Relaxed structures from a DFT study of a free-standing (110) film of 12 cation layers cut from polar orthorhombic (Pca21) HfO2; polar axis c, bare

They can include metastable forms, forms that only their symmetry keeps from distorting, and reference structures, such as a clean host or a free molecule. Many lattices were held, and may come from another functional. Learned potentials proposed many of the starting structures, and made any amorphous part.

A film (24 Hf and 48 O atoms), relaxed in r2SCAN+rVV10:
72
Lattice="5.0381 0 0 0 7.2419 0 0 0 34.2" pbc="T T F"
O 2.884 0.856 7
O 0.035 5.24 6.975
O 2.467 5.329 7.152
Hf 1.23 3.654 7.415
Hf 1.309 6.989 7.449
O 0.405 1.751 7.52
O 3.032 3.251 8.294
Hf 3.74 1.41 8.748
Hf 3.766 5.205 8.716
O 5.013 6.891 9.076
O 0.51 4.063 9.176
O 2.474 6.939 9.181
O 5.021 1.789 10.541
O 3.07 4.617 10.589
O 2.499 1.874 10.66
Hf 1.223 0.087 10.854
Hf 1.264 3.535 11.013
O 0.555 5.498 11.455
O 3.069 7.002 11.89
Hf 3.763 1.699 12.365
Hf 3.766 5.2 12.5
O 0.552 0.66 12.748
O 5.027 3.37 12.694
O 2.511 3.481 12.78
O 3.083 1.144 14.212
O 5.026 5.552 14.182
O 2.507 5.655 14.287
Hf 1.246 3.84 14.454
Hf 1.253 0.091 14.576
O 0.57 2.033 15.088
O 3.084 3.532 15.501
Hf 3.768 5.476 16.004
Hf 3.769 1.728 16.133
O 5.029 7.149 16.292
O 2.509 0.017 16.393
O 0.562 4.427 16.363
O 5.027 2.079 17.806
O 3.081 4.911 17.834
O 2.51 2.189 17.905
Hf 1.249 0.367 18.064
Hf 1.249 3.861 18.194
O 0.564 5.806 18.695
O 3.089 0.062 19.108
Hf 3.771 2.004 19.622
Hf 3.765 5.497 19.743
O 5.025 3.682 19.909
O 0.564 0.952 19.986
O 2.507 3.786 20.016
O 3.07 1.436 21.45
O 5.028 5.857 21.418
O 2.507 5.967 21.504
Hf 1.246 4.137 21.697
Hf 1.243 0.397 21.832
O 0.548 2.336 22.306
O 3.073 3.839 22.742
Hf 3.782 5.803 23.184
Hf 3.741 2.009 23.344
O 5.016 0.222 23.537
O 0.55 4.721 23.609
O 2.501 0.308 23.657
O 4.991 2.401 25.017
O 3.028 5.275 25.021
O 2.493 2.448 25.122
Hf 1.219 0.687 25.45
Hf 1.246 4.134 25.481
O 0.511 6.088 25.902
O 2.925 0.346 26.675
Hf 3.826 2.35 26.749
Hf 3.748 5.684 26.783
O 4.985 4.009 27.045
O 0.365 1.243 27.198
O 2.553 4.099 27.225
